Relaxed point defects in Cu2BeGeSe4 (I-42m)

Each is one defect in a periodic cell, named by the atoms that it adds and removes. Nearby atoms may have rearranged, and its site needn't be the most stable one. Unless it was free, the lattice is the bulk crystal's, which may come from another functional.

One Se vacancy (Be6Cu12Ge6Se23, charge -2), loosely relaxed in r2SCAN:
47
Lattice="2.691 -8.0729 -5.6064 -2.691 8.0729 -5.6064 10.7638 0 0" pbc="T T T"
Se 9.443 -1.336 -9.898
Se 4.205 -1.068 -9.863
Se 6.587 1.221 -9.85
Cu 10.742 -2.733 -8.459
Cu 8.046 -0.028 -8.476
Cu 5.378 2.728 -8.476
Cu 5.351 -2.594 -8.43
Cu 3.02 -0.233 -8.101
Cu -0.268 3.016 -8.088
Se 4.05 -3.966 -6.983
Se 9.322 -3.94 -6.993
Se 1.402 -1.458 -7.042
Se 6.81 -1.395 -6.966
Se 9.317 1.363 -7.02
Se 6.807 3.948 -7.02
Se 1.515 3.977 -7.005
Se 4.033 1.485 -6.944
Be 2.781 -2.694 -5.703
Ge 5.305 5.33 -5.673
Ge 10.755 -5.37 -5.559
Be 8.085 -2.685 -5.614
Ge 0.034 0 -5.624
Ge 5.401 -0.003 -5.553
Be 8.036 2.637 -5.633
Be 2.69 2.703 -5.613
Ge 0.001 5.36 -5.482
Ge 5.196 -5.567 -5.331
Se 1.563 -3.906 -4.265
Se 6.825 -3.929 -4.296
Se 3.924 -1.432 -4.255
Se 1.431 1.439 -4.251
Se 9.411 -1.436 -4.249
Se 6.822 1.435 -4.207
Se 9.216 3.799 -4.213
Se 3.924 3.988 -4.215
Cu 5.415 -2.665 -2.88
Cu 10.85 -2.731 -2.778
Cu 8.124 -0.027 -2.825
Cu 2.736 0.067 -2.821
Cu 0.063 2.743 -2.805
Cu 5.365 2.724 -2.823
Se 1.298 -1.211 -1.394
Se 6.65 -1.244 -1.428
Se 9.529 1.29 -1.408
Se 4.089 1.36 -1.374
Be 10.392 -0.368 -0.38
Be 5.382 0.102 -0.107

One Be vacancy (Be5Cu12Ge6Se24, charge -2), relaxed in r2SCAN:
47
Lattice="2.691 -8.0729 -5.6064 -2.691 8.0729 -5.6064 10.7638 0 0" pbc="T T T"
Se 4.103 -1.288 -9.854
Se 9.45 -1.303 -9.87
Se 1.312 1.306 -9.869
Se 6.656 1.291 -9.855
Cu 10.725 -2.683 -8.456
Cu 0.036 2.683 -8.454
Cu 5.37 -2.696 -8.403
Cu 2.67 0.027 -8.439
Cu 8.085 -0.028 -8.442
Cu 5.389 2.698 -8.402
Se 3.983 -3.98 -6.961
Se 9.33 -3.929 -6.985
Se 1.398 -1.411 -7.002
Se 6.785 -1.389 -6.983
Se 3.974 1.391 -6.985
Se 9.361 1.411 -7.003
Se 1.431 3.93 -6.985
Se 6.778 3.983 -6.96
Ge 10.763 -5.389 -5.686
Ge -0.002 5.392 -5.687
Be 2.679 -2.703 -5.617
Be 8.083 -2.655 -5.609
Ge -0.001 0.002 -5.61
Ge 5.38 0.002 -5.595
Be 2.678 2.657 -5.609
Be 8.083 2.705 -5.618
Ge 5.384 -5.38 -5.523
Ge 5.377 5.384 -5.523
Se 1.389 -3.975 -4.255
Se 9.373 3.977 -4.256
Se 6.839 -3.918 -4.224
Se 3.962 -1.418 -4.226
Se 9.357 -1.4 -4.216
Se 1.405 1.402 -4.214
Se 6.799 1.42 -4.226
Se 3.921 3.921 -4.224
Cu 5.384 -2.694 -2.784
Cu 10.804 -2.689 -2.778
Cu 2.678 -0.043 -2.772
Cu 8.085 0.044 -2.773
Cu -0.043 2.691 -2.778
Cu 5.377 2.697 -2.785
Se 1.307 -1.313 -1.354
Se 6.672 -1.291 -1.357
Se 4.09 1.295 -1.357
Se 9.453 1.315 -1.353
Be 5.38 0.001 -0.002

One Ge vacancy (Be6Cu12Ge5Se24, charge -4), loosely relaxed in r2SCAN:
47
Lattice="2.691 -8.0729 -5.6064 -2.691 8.0729 -5.6064 10.7638 0 0" pbc="T T T"
Se 4.102 -1.262 -9.84
Se 9.506 -1.249 -9.801
Se 1.255 1.25 -9.799
Se 6.659 1.262 -9.839
Cu 5.36 -2.703 -8.398
Cu 5.4 2.703 -8.398
Cu 10.833 -2.647 -8.337
Cu 2.658 -0.058 -8.331
Cu 8.105 0.059 -8.33
Cu -0.07 2.65 -8.334
Se 3.945 -3.98 -6.961
Se 9.341 -3.973 -6.993
Se 6.787 -1.424 -6.983
Se 3.975 1.425 -6.984
Se 1.421 3.975 -6.993
Se 6.816 3.98 -6.962
Se 1.41 -1.403 -6.888
Se 9.351 1.404 -6.888
Be 2.642 -2.645 -5.685
Be 8.118 2.646 -5.685
Ge 5.357 -5.406 -5.6
Ge 10.779 -5.371 -5.617
Ge 5.379 0 -5.607
Ge -0.019 5.372 -5.619
Ge 5.405 5.405 -5.6
Be 8.107 -2.655 -5.532
Be 2.655 2.656 -5.531
Se 9.347 -1.425 -4.33
Se 1.413 1.426 -4.33
Se 1.442 -3.975 -4.234
Se 6.793 -3.979 -4.237
Se 3.963 -1.422 -4.233
Se 6.799 1.422 -4.236
Se 3.967 3.98 -4.236
Se 9.321 3.976 -4.234
Cu 10.704 -2.671 -2.887
Cu 8.126 -0.051 -2.879
Cu 2.635 0.053 -2.879
Cu 0.057 2.672 -2.887
Cu 5.391 -2.666 -2.791
Cu 5.373 2.667 -2.791
Se 1.263 -1.277 -1.419
Se 6.663 -1.24 -1.37
Se 4.099 1.242 -1.37
Se 9.498 1.278 -1.418
Be -0.001 0.001 -0.008
Be 5.381 0 -0.001

One Ge vacancy (Be6Cu12Ge5Se24, charge -3, atomic moments summing to 0.8 μB), relaxed in r2SCAN:
47
Lattice="2.691 -8.0729 -5.6064 -2.691 8.0729 -5.6064 10.7638 0 0" pbc="T T T"
Be -0.001 0.001 -11.207
Se 4.106 -1.27 -9.84
Se 9.501 -1.259 -9.791
Se 1.261 1.26 -9.791
Se 6.655 1.271 -9.84
Cu 5.366 -2.703 -8.395
Cu 10.857 -2.653 -8.362
Cu -0.095 2.654 -8.361
Cu 5.394 2.704 -8.395
Cu 2.659 -0.074 -8.344
Cu 8.103 0.075 -8.344
Se 3.945 -3.976 -6.956
Se 9.355 -3.978 -6.997
Se 6.786 -1.415 -6.984
Se 3.976 1.416 -6.984
Se 1.406 3.979 -6.996
Se 6.816 3.976 -6.957
Se 1.406 -1.403 -6.893
Se 9.355 1.404 -6.893
Be 2.64 -2.644 -5.676
Be 8.121 2.646 -5.676
Ge 5.358 -5.395 -5.591
Ge 10.777 -5.376 -5.618
Ge 5.381 0.001 -5.61
Ge -0.017 5.377 -5.619
Ge 5.404 5.395 -5.591
Be 8.11 -2.66 -5.537
Be 2.651 2.661 -5.536
Se 9.364 -1.412 -4.356
Se 1.397 1.413 -4.356
Se 1.413 -3.959 -4.228
Se 6.793 -3.972 -4.231
Se 3.953 -1.398 -4.226
Se 6.808 1.399 -4.226
Se 3.968 3.973 -4.231
Se 9.35 3.959 -4.227
Cu 10.68 -2.652 -2.877
Cu 8.138 -0.078 -2.875
Cu 2.624 0.079 -2.875
Cu 0.083 2.652 -2.877
Cu 5.378 -2.665 -2.801
Cu 5.382 2.666 -2.801
Se 1.266 -1.273 -1.407
Se 6.668 -1.255 -1.365
Se 4.094 1.256 -1.365
Se 9.495 1.275 -1.407
Be 5.38 0 -0.002

One interstitial Se atom (Be6Cu12Ge6Se25, charge -2), loosely relaxed in r2SCAN:
49
Lattice="2.691 -8.0729 -5.6064 -2.691 8.0729 -5.6064 10.7638 0 0" pbc="T T T"
Se 4.152 -1.318 -9.861
Se 6.721 1.181 -9.857
Se 1.367 1.285 -9.844
Se 9.862 -0.943 -9.661
Cu 5.487 2.631 -8.462
Cu 5.338 -2.661 -8.372
Cu 10.851 -2.719 -8.378
Cu 2.745 -0.057 -8.414
Cu 0.054 2.658 -8.418
Cu 8.124 0.062 -8.332
Se 7.002 3.888 -7.114
Se 6.821 -1.414 -6.964
Se 4.033 1.357 -7.016
Se 1.431 3.978 -7.013
Se 3.966 -3.953 -6.889
Se 9.431 -4.021 -6.94
Se 1.484 -1.441 -6.928
Se 9.423 1.435 -6.923
Ge 4.681 4.629 -6.29
Be 8.12 2.73 -5.658
Ge 5.446 -5.352 -5.571
Ge 10.823 -5.439 -5.577
Be 2.714 -2.689 -5.551
Be 8.115 -2.719 -5.615
Ge 10.761 -0.067 -5.603
Ge 5.432 -0.002 -5.59
Be 2.693 2.629 -5.648
Ge 0.021 5.368 -5.626
Be 2.745 8.014 -5.641
Se 1.373 1.342 -4.27
Se 6.832 1.482 -4.281
Se 1.467 -4.002 -4.219
Se 6.868 -3.953 -4.206
Se 3.981 -1.376 -4.223
Se 9.343 -1.442 -4.237
Se 9.386 3.978 -4.231
Se 5.413 5.301 -4.108
Se 3.512 3.447 -3.842
Cu 10.83 -2.656 -2.867
Cu 8.129 0.082 -2.88
Cu 5.414 -2.644 -2.84
Cu 2.723 0.046 -2.786
Cu 0.054 2.722 -2.805
Cu 5.469 2.588 -2.728
Se 6.641 -1.11 -1.497
Se 1.332 -1.279 -1.411
Se 9.552 1.287 -1.406
Se 4.136 1.24 -1.278
Be 0.107 0.047 -0.049

One interstitial Se atom (Be6Cu12Ge6Se25, charge -1, atomic moments summing to 0.8 μB), loosely relaxed in r2SCAN:
49
Lattice="2.691 -8.0729 -5.6064 -2.691 8.0729 -5.6064 10.7638 0 0" pbc="T T T"
Se 4.159 -1.322 -9.864
Se 6.73 1.184 -9.862
Se 1.378 1.292 -9.846
Se 9.829 -0.972 -9.668
Cu 5.5 2.63 -8.456
Cu 5.367 -2.654 -8.358
Cu 10.835 -2.716 -8.384
Cu 2.75 -0.054 -8.424
Cu 0.055 2.66 -8.424
Cu 8.119 0.047 -8.337
Se 7.001 3.902 -7.103
Se 4.029 1.36 -7.013
Se 1.425 3.979 -7.008
Se 3.967 -3.954 -6.9
Se 9.439 -4.021 -6.929
Se 1.482 -1.437 -6.943
Se 6.816 -1.399 -6.939
Se 9.426 1.431 -6.935
Ge 4.679 4.611 -6.32
Be 2.679 2.623 -5.65
Be 8.116 2.721 -5.66
Ge 5.455 -5.354 -5.589
Ge 10.842 -5.433 -5.569
Be 2.714 -2.688 -5.558
Be 8.112 -2.72 -5.601
Ge 10.76 -0.07 -5.614
Ge 5.411 0.007 -5.578
Ge 0.02 5.372 -5.629
Be 2.753 8.01 -5.647
Se 1.369 1.337 -4.27
Se 6.83 1.476 -4.275
Se 1.471 -3.987 -4.215
Se 6.871 -3.962 -4.203
Se 3.979 -1.39 -4.22
Se 9.342 -1.442 -4.238
Se 9.382 3.98 -4.24
Se 5.382 5.288 -4.079
Se 3.507 3.46 -3.825
Cu 10.832 -2.646 -2.862
Cu 8.136 0.08 -2.872
Cu 5.418 -2.651 -2.836
Cu 2.725 0.038 -2.791
Cu 0.05 2.722 -2.814
Cu 5.462 2.622 -2.743
Se 6.659 -1.126 -1.49
Se 1.332 -1.273 -1.401
Se 9.554 1.291 -1.399
Se 4.144 1.239 -1.296
Be 0.113 0.059 -0.044

One interstitial Be atom (Be7Cu12Ge6Se24, charge +2), relaxed in r2SCAN:
49
Lattice="2.691 -8.0729 -5.6064 -2.691 8.0729 -5.6064 10.7638 0 0" pbc="T T T"
Se 4.151 -1.3 -9.859
Se 9.532 -1.203 -9.783
Se 1.303 1.298 -9.834
Se 6.643 1.282 -9.829
Cu 2.671 -0.065 -8.491
Cu 5.335 -2.691 -8.368
Cu 10.79 -2.662 -8.389
Cu 8.071 0.04 -8.399
Cu -0.001 2.691 -8.43
Cu 5.379 2.691 -8.367
Se 3.961 -3.982 -6.967
Se 9.391 -3.991 -7
Se 6.858 -1.483 -7.038
Se 1.432 -1.384 -6.97
Se 9.372 1.428 -6.991
Se 1.388 3.956 -6.99
Se 4.01 1.35 -6.907
Se 6.752 4.035 -6.908
Be 2.721 -8.036 -5.603
Be 8.041 -8.012 -5.623
Ge 5.382 -5.363 -5.599
Ge 10.759 -5.398 -5.599
Be 2.66 -2.726 -5.604
Be 8.104 -2.749 -5.622
Ge 5.384 -0.256 -5.611
Ge 10.759 0.005 -5.606
Be 2.563 2.668 -5.61
Be 5.384 2.692 -5.642
Be 8.196 2.719 -5.612
Ge 0.002 5.378 -5.605
Ge 5.377 5.642 -5.614
Se 9.303 -1.389 -4.252
Se 6.74 1.399 -4.345
Se 4.022 3.985 -4.346
Se 1.388 -3.988 -4.229
Se 6.809 -3.971 -4.224
Se 3.921 -1.485 -4.176
Se 1.392 1.398 -4.206
Se 9.368 3.986 -4.205
Cu 10.787 -2.622 -2.886
Cu 5.381 -2.731 -2.793
Cu 2.663 -0.026 -2.784
Cu 8.12 0.002 -2.761
Cu -0.002 2.692 -2.798
Cu 5.38 2.693 -2.798
Se 1.259 -1.304 -1.363
Se 6.593 -1.205 -1.434
Se 4.061 1.303 -1.392
Se 9.493 1.293 -1.358

One interstitial Be atom (Be7Cu12Ge6Se24, charge +1, atomic moments summing to 0.7 μB), relaxed in r2SCAN:
49
Lattice="2.691 -8.0729 -5.6064 -2.691 8.0729 -5.6064 10.7638 0 0" pbc="T T T"
Se 4.154 -1.294 -9.858
Se 9.578 -1.165 -9.773
Se 1.321 1.307 -9.833
Se 6.627 1.27 -9.826
Cu 2.681 -0.065 -8.48
Cu 5.33 -2.693 -8.361
Cu 10.791 -2.658 -8.385
Cu 8.084 0.047 -8.398
Cu -0.001 2.692 -8.441
Cu 5.38 2.693 -8.345
Se 6.909 -1.528 -7.075
Se 3.944 -3.977 -6.965
Se 9.396 -3.997 -7.004
Se 1.433 -1.385 -6.964
Se 9.375 1.438 -6.987
Se 1.387 3.945 -6.988
Se 3.987 1.375 -6.909
Se 6.776 4.009 -6.909
Be 2.739 -8.026 -5.593
Be 8.028 -8.007 -5.635
Ge 10.752 -5.418 -5.602
Ge 5.392 -5.344 -5.603
Be 8.115 -2.754 -5.635
Be 2.642 -2.735 -5.594
Ge 5.401 -0.282 -5.609
Ge 10.753 0.004 -5.609
Be 2.567 2.65 -5.612
Be 5.382 2.693 -5.637
Be 8.194 2.734 -5.612
Ge 0.01 5.379 -5.609
Ge 5.36 5.667 -5.609
Se 9.299 -1.395 -4.252
Se 6.782 1.444 -4.344
Se 3.979 3.94 -4.344
Se 1.368 -3.995 -4.227
Se 6.825 -3.958 -4.22
Se 3.875 -1.524 -4.167
Se 1.388 1.388 -4.205
Se 9.373 3.997 -4.206
Cu 10.774 -2.623 -2.874
Cu 5.369 -2.736 -2.792
Cu 2.662 -0.032 -2.779
Cu 8.124 0.003 -2.754
Cu -0.002 2.692 -2.807
Cu 5.38 2.693 -2.809
Se 6.543 -1.159 -1.47
Se 1.256 -1.303 -1.356
Se 4.056 1.308 -1.398
Se 9.509 1.288 -1.358

One interstitial Ge atom (Be6Cu12Ge7Se24, charge +1, atomic moments summing to 0.7 μB), loosely relaxed in r2SCAN:
49
Lattice="2.691 -8.0729 -5.6064 -2.691 8.0729 -5.6064 10.7638 0 0" pbc="T T T"
Se 4.13 -1.259 -9.847
Se 9.598 -1.067 -9.827
Se 1.333 1.306 -9.835
Se 6.66 1.258 -9.838
Cu 5.34 -2.7 -8.396
Cu 10.812 -2.612 -8.365
Cu 2.712 -0.019 -8.423
Cu 8.08 0.025 -8.386
Cu 0.022 2.694 -8.444
Cu 5.372 2.653 -8.424
Se 6.821 3.946 -7.084
Se 3.947 -3.955 -6.952
Se 1.435 -1.386 -6.95
Se 6.795 -1.426 -7.024
Se 3.963 1.395 -7.003
Se 9.392 1.415 -6.994
Se 1.418 3.957 -7.016
Se 9.365 -3.989 -6.899
Ge 5.326 -0.067 -5.661
Be 8.119 2.661 -5.69
Ge 0.078 5.425 -5.654
Ge 5.287 5.483 -5.675
Be 2.802 -8.001 -5.624
Be 8.053 -8.033 -5.617
Ge 10.826 -5.452 -5.562
Ge 5.379 -5.319 -5.578
Be 2.669 -2.708 -5.599
Be 8.022 -2.646 -5.589
Ge 10.734 -0.023 -5.593
Be 2.612 2.606 -5.643
Se 6.803 1.301 -4.271
Se 1.413 -3.975 -4.225
Se 6.82 -3.944 -4.217
Se 3.933 -1.426 -4.248
Se 9.337 -1.443 -4.224
Se 1.385 1.372 -4.247
Se 3.753 3.867 -4.228
Se -1.284 3.966 -4.248
Ge 6.704 4.056 -4.087
Cu 5.352 -2.697 -2.843
Cu 10.804 -2.67 -2.803
Cu 2.697 0.004 -2.823
Cu 8.118 -0.032 -2.772
Cu 5.29 2.644 -2.762
Cu 0.065 2.655 -2.768
Se 6.541 -1.186 -1.456
Se 1.316 -1.273 -1.386
Se 9.52 1.265 -1.39
Se 4.04 1.288 -1.336

Se in place of one Cu atom (Be6Cu11Ge6Se25, charge +1), loosely relaxed in r2SCAN:
48
Lattice="2.691 -8.0729 -5.6064 -2.691 8.0729 -5.6064 10.7638 0 0" pbc="T T T"
Se 1.24 1.333 -9.996
Se 9.537 -1.276 -9.88
Se 6.709 1.27 -9.864
Se 4.087 -1.177 -9.782
Cu 2.602 0.157 -8.487
Cu 10.782 -2.67 -8.412
Cu 5.383 -2.618 -8.432
Cu 8.122 -0.016 -8.443
Cu 5.412 2.669 -8.436
Se -0.364 3.051 -7.798
Se 4.044 -3.999 -7.059
Se 1.472 -1.383 -7.062
Se 9.357 -3.98 -7.041
Se 6.83 -1.409 -6.996
Se 3.998 1.398 -6.997
Se 6.796 3.936 -6.967
Se 1.561 4.081 -6.775
Se 9.225 1.226 -6.735
Ge 5.408 -5.44 -5.68
Ge 10.765 -5.417 -5.708
Be 2.768 -2.703 -5.74
Be 8.078 -2.743 -5.631
Ge 5.394 -0.021 -5.621
Ge 5.41 5.371 -5.608
Ge 0.109 -0.148 -5.52
Be 2.808 2.58 -5.533
Be 7.998 2.716 -5.496
Ge -0.029 5.474 -5.493
Se 1.284 -3.817 -4.475
Se 6.803 -4.025 -4.27
Se 3.987 -1.466 -4.281
Se 9.303 -1.441 -4.215
Se 1.442 1.376 -4.205
Se 6.729 1.41 -4.19
Se 3.958 4.006 -4.225
Se 9.372 3.954 -4.191
Cu 5.402 -2.732 -2.842
Cu 10.708 -2.698 -2.79
Cu 2.744 -0.049 -2.821
Cu 8.016 -0.016 -2.817
Cu 0.022 2.662 -2.797
Cu 5.329 2.724 -2.812
Se 1.314 -1.327 -1.43
Se 6.659 -1.325 -1.377
Se 4.149 1.24 -1.41
Se 9.482 1.238 -1.444
Be 0.055 -0.015 -0.091
Be 5.401 0 -0.005

Cu in place of one Se atom (Be6Cu13Ge6Se23, charge +1), loosely relaxed in r2SCAN:
48
Lattice="2.691 -8.0729 -5.6064 -2.691 8.0729 -5.6064 10.7638 0 0" pbc="T T T"
Se 4.029 -1.165 -9.914
Se 9.447 -1.311 -9.846
Se 6.625 1.26 -9.822
Cu 10.752 -2.722 -8.465
Cu 5.382 -2.508 -8.517
Cu 8.068 0.011 -8.419
Cu 5.373 2.717 -8.436
Cu -0.155 2.829 -8.24
Cu 2.996 -0.272 -8.073
Se 4.085 -3.863 -7.015
Se 9.314 -3.94 -7.019
Se 1.357 -1.443 -6.982
Se 6.799 -1.378 -6.972
Se 9.352 1.363 -6.954
Se 1.439 4.004 -6.99
Se 6.81 3.953 -6.983
Se 4.014 1.461 -6.94
Be 2.779 -2.638 -5.697
Ge 10.625 -5.381 -5.62
Be 8.042 -2.698 -5.608
Ge 0.038 0.008 -5.562
Ge 5.409 0.016 -5.574
Be 2.676 2.704 -5.589
Be 8.081 2.685 -5.592
Ge -0.017 5.364 -5.597
Ge 5.348 5.351 -5.646
Ge 5.266 -5.473 -5.469
Cu 2.98 -5.963 -5.224
Se 1.508 -4.062 -4.331
Se 6.784 -3.965 -4.25
Se 9.421 -1.48 -4.238
Se 3.961 -1.382 -4.228
Se 1.424 1.443 -4.2
Se 6.815 1.434 -4.186
Se 9.372 3.94 -4.219
Se 3.936 4.012 -4.237
Cu 8.059 -0.109 -2.881
Cu 10.843 -2.786 -2.819
Cu 5.389 -2.667 -2.838
Cu 2.716 0.05 -2.78
Cu 5.343 2.723 -2.824
Cu 0.082 2.742 -2.712
Se 1.304 -1.297 -1.409
Se 6.661 -1.263 -1.382
Se 4.086 1.346 -1.363
Se 9.479 1.309 -1.358
Be 10.547 -0.272 -0.194
Be 5.355 0.067 -0.068

Cu in place of one Se atom (Be6Cu13Ge6Se23, charge -1), loosely relaxed in r2SCAN:
48
Lattice="2.691 -8.0729 -5.6064 -2.691 8.0729 -5.6064 10.7638 0 0" pbc="T T T"
Se 4.037 -1.175 -9.904
Se 9.581 -1.15 -9.86
Se 6.597 1.249 -9.854
Cu 10.731 -2.672 -8.47
Cu 5.374 -2.555 -8.51
Cu 8.056 0.019 -8.462
Cu 5.378 2.723 -8.461
Cu 2.961 -0.263 -8.1
Cu -0.202 2.88 -8.147
Se 9.239 -3.866 -7.075
Se 4.053 -3.887 -7.031
Se 1.388 -1.478 -6.96
Se 6.8 -1.381 -6.998
Se 3.988 1.473 -6.976
Se 6.824 3.907 -6.996
Se 1.469 3.993 -6.985
Se 9.315 1.359 -6.937
Ge 10.677 -5.381 -5.712
Be 2.794 -2.675 -5.666
Be 8.025 -2.691 -5.622
Ge 0.017 -0.022 -5.573
Ge 5.4 0.03 -5.609
Be 2.666 2.677 -5.595
Be 8.063 2.68 -5.594
Ge -0.013 5.364 -5.61
Ge 5.397 5.374 -5.574
Ge 5.203 -5.482 -5.461
Cu 2.947 -6.072 -4.93
Se 1.556 -4.014 -4.294
Se 6.786 -3.953 -4.259
Se 9.398 -1.492 -4.229
Se 3.991 -1.39 -4.247
Se 1.409 1.426 -4.219
Se 6.805 1.415 -4.189
Se 3.886 3.954 -4.234
Se 9.328 3.954 -4.229
Cu 10.828 -2.784 -2.789
Cu 5.419 -2.66 -2.826
Cu 8.062 -0.112 -2.842
Cu 2.737 0.041 -2.82
Cu 5.325 2.713 -2.83
Cu 0.034 2.757 -2.779
Se 1.328 -1.296 -1.431
Se 6.641 -1.252 -1.354
Se 9.576 1.212 -1.446
Se 4.065 1.34 -1.352
Be 10.708 -0.148 -0.175
Be 5.35 0.061 -0.065

Cu in place of one Se atom (Be6Cu13Ge6Se23, charge -3), loosely relaxed in r2SCAN:
48
Lattice="2.691 -8.0729 -5.6064 -2.691 8.0729 -5.6064 10.7638 0 0" pbc="T T T"
Se 3.896 -1.06 -9.927
Se 6.709 1.256 -9.95
Cu 1.503 1.163 -9.653
Se 10.368 -0.229 -9.491
Cu 5.176 -2.558 -8.528
Cu 10.764 -2.417 -8.477
Cu -0.316 2.286 -8.472
Cu 5.461 2.67 -8.471
Cu 8.111 0.099 -8.43
Cu 2.909 -0.307 -8.01
Se 1.659 3.221 -7.58
Se 9.35 -3.877 -7.157
Se 6.836 -1.457 -7.103
Se 3.994 -3.943 -6.92
Se 4.141 1.339 -6.929
Se 6.683 3.965 -6.854
Se 1.385 -1.48 -6.723
Se 9.194 1.413 -6.681
Ge 0.093 5.294 -5.926
Be 2.66 2.564 -5.769
Ge 10.734 -5.34 -5.741
Be 8.082 -2.722 -5.713
Ge 5.491 -0.089 -5.578
Ge 5.336 -5.514 -5.491
Be 2.75 -2.776 -5.482
Ge 10.712 0.009 -5.428
Be 7.965 2.81 -5.444
Ge 5.399 5.527 -5.253
Se 6.909 -3.975 -4.346
Se 3.684 3.941 -4.341
Se 1.388 -4.104 -4.189
Se 4.025 -1.466 -4.153
Se 9.269 -1.497 -4.202
Se 1.413 1.477 -4.219
Se 9.262 4.159 -4.249
Se 6.741 1.394 -4.13
Cu 5.258 2.834 -2.934
Cu -0.017 2.881 -2.888
Cu 5.394 -2.893 -2.808
Cu 10.681 -2.813 -2.767
Cu 2.726 0.038 -2.832
Cu 7.964 -0.125 -2.726
Se 1.178 -1.197 -1.506
Se 9.451 1.35 -1.535
Se 4.122 1.363 -1.425
Se 6.54 -1.403 -1.311
Be 0.003 0.111 -0.297
Be 5.322 0.024 -0.091

Cu in place of one Ge atom (Be6Cu13Ge5Se24, charge -3), relaxed in r2SCAN:
48
Lattice="2.691 -8.0729 -5.6064 -2.691 8.0729 -5.6064 10.7638 0 0" pbc="T T T"
Se 4.114 -1.272 -9.842
Se 9.497 -1.26 -9.817
Se 1.266 1.255 -9.817
Se 6.651 1.268 -9.842
Cu 5.382 -2.699 -8.401
Cu 10.807 -2.673 -8.391
Cu 2.672 -0.043 -8.376
Cu 8.092 0.038 -8.374
Cu -0.04 2.671 -8.39
Cu 5.38 2.692 -8.401
Se 3.96 -3.961 -6.966
Se 9.349 -3.96 -6.987
Se 6.799 -1.414 -6.979
Se 3.964 1.408 -6.978
Se 1.414 3.957 -6.984
Se 6.803 3.955 -6.967
Se 1.41 -1.416 -6.949
Se 9.355 1.412 -6.949
Be 2.648 -2.645 -5.674
Be 8.115 2.639 -5.675
Ge 5.368 -5.393 -5.605
Ge 10.774 -5.366 -5.609
Ge 5.382 -0.003 -5.602
Cu 10.762 -0.004 -5.579
Ge -0.011 5.363 -5.607
Ge 5.396 5.387 -5.605
Be 8.101 -2.659 -5.548
Be 2.662 2.654 -5.547
Se 9.331 -1.436 -4.262
Se 1.43 1.431 -4.265
Se 6.792 -3.97 -4.231
Se 1.429 -3.95 -4.237
Se 3.953 -1.422 -4.236
Se 6.81 1.417 -4.236
Se 9.334 3.944 -4.238
Se 3.972 3.965 -4.231
Cu 5.37 -2.681 -2.792
Cu 10.719 -2.691 -2.832
Cu 2.67 0.026 -2.832
Cu 8.093 -0.029 -2.83
Cu 0.045 2.686 -2.833
Cu 5.393 2.676 -2.791
Se 1.275 -1.285 -1.399
Se 6.65 -1.262 -1.372
Se 4.113 1.256 -1.371
Se 9.49 1.281 -1.398
Be 5.383 -0.002 -0.005
Be 10.764 -0.003 -0.006

Cu in place of one Ge atom (Be6Cu13Ge5Se24, charge -2, atomic moments summing to 0.9 μB), relaxed in r2SCAN:
48
Lattice="2.691 -8.0729 -5.6064 -2.691 8.0729 -5.6064 10.7638 0 0" pbc="T T T"
Be 0 -0.002 -11.208
Se 4.116 -1.279 -9.842
Se 9.491 -1.267 -9.811
Se 1.273 1.262 -9.81
Se 6.649 1.275 -9.842
Cu 5.387 -2.699 -8.399
Cu 10.815 -2.683 -8.411
Cu 2.674 -0.054 -8.385
Cu 8.091 0.05 -8.385
Cu -0.051 2.679 -8.41
Cu 5.375 2.693 -8.399
Se 3.961 -3.959 -6.964
Se 9.358 -3.967 -6.985
Se 1.399 -1.413 -6.959
Se 6.798 -1.408 -6.98
Se 3.966 1.403 -6.979
Se 9.365 1.409 -6.959
Se 1.405 3.963 -6.984
Se 6.802 3.954 -6.964
Be 2.645 -2.642 -5.67
Be 8.119 2.637 -5.671
Ge 5.368 -5.383 -5.596
Ge 10.771 -5.373 -5.61
Ge 5.382 -0.003 -5.608
Cu 10.763 -0.004 -5.586
Ge -0.009 5.368 -5.609
Ge 5.395 5.379 -5.596
Be 8.103 -2.662 -5.549
Be 2.661 2.658 -5.549
Se 9.34 -1.433 -4.267
Se 1.423 1.428 -4.269
Se 6.791 -3.966 -4.226
Se 1.412 -3.943 -4.239
Se 3.951 -1.404 -4.233
Se 6.813 1.4 -4.234
Se 9.35 3.938 -4.239
Se 3.973 3.962 -4.226
Cu 5.363 -2.681 -2.802
Cu 10.715 -2.685 -2.823
Cu 2.668 0.038 -2.826
Cu 8.095 -0.042 -2.825
Cu 0.049 2.68 -2.824
Cu 5.4 2.676 -2.802
Se 1.277 -1.283 -1.389
Se 6.656 -1.276 -1.366
Se 4.107 1.272 -1.366
Se 9.487 1.279 -1.389
Be 5.382 -0.002 -0.005

Be in place of one Se atom (Be7Cu12Ge6Se23, charge -2), loosely relaxed in r2SCAN:
48
Lattice="2.691 -8.0729 -5.6064 -2.691 8.0729 -5.6064 10.7638 0 0" pbc="T T T"
Be 10.574 0.172 -10.949
Be 1.986 0.068 -10.507
Se 3.927 -0.925 -9.836
Se 6.66 1.372 -9.833
Se 9.36 -1.221 -9.737
Cu 0.948 1.722 -9.482
Cu 10.774 -2.616 -8.428
Cu 5.284 -2.536 -8.423
Cu 5.41 2.785 -8.376
Cu 7.997 0.105 -8.29
Cu 2.502 0.172 -8.246
Se 1.466 3.293 -7.521
Se 9.341 -3.892 -6.996
Se 3.946 -3.836 -6.974
Se 1.329 -1.366 -6.873
Se 6.766 -1.372 -6.914
Se 4.087 1.389 -6.915
Se 9.326 1.474 -6.898
Se 6.798 4.051 -6.899
Ge 0.17 5.22 -5.867
Be 2.633 2.612 -5.769
Be 8.001 -7.876 -5.623
Ge 10.749 -5.3 -5.615
Be 2.672 -2.67 -5.562
Be 8.107 -2.631 -5.577
Ge 5.287 5.459 -5.57
Ge 5.382 -0.022 -5.473
Ge 10.699 0.091 -5.535
Be 8.071 2.722 -5.509
Ge 5.264 -5.31 -5.403
Se 3.75 4.065 -4.297
Se 1.565 -4.139 -4.193
Se 6.888 -3.831 -4.224
Se 1.416 1.46 -4.213
Se 9.34 4.021 -4.227
Se 3.909 -1.421 -4.101
Se 9.39 -1.392 -4.141
Se 6.754 1.457 -4.131
Cu 10.841 -2.808 -2.853
Cu 5.278 2.868 -2.886
Cu 0.002 2.761 -2.778
Cu 5.291 -2.833 -2.712
Cu 8.026 -0.007 -2.717
Cu 2.646 0.058 -2.686
Se 4.077 1.464 -1.375
Se 6.509 -1.261 -1.347
Se 9.459 1.325 -1.324
Se 1.162 -1.05 -1.143
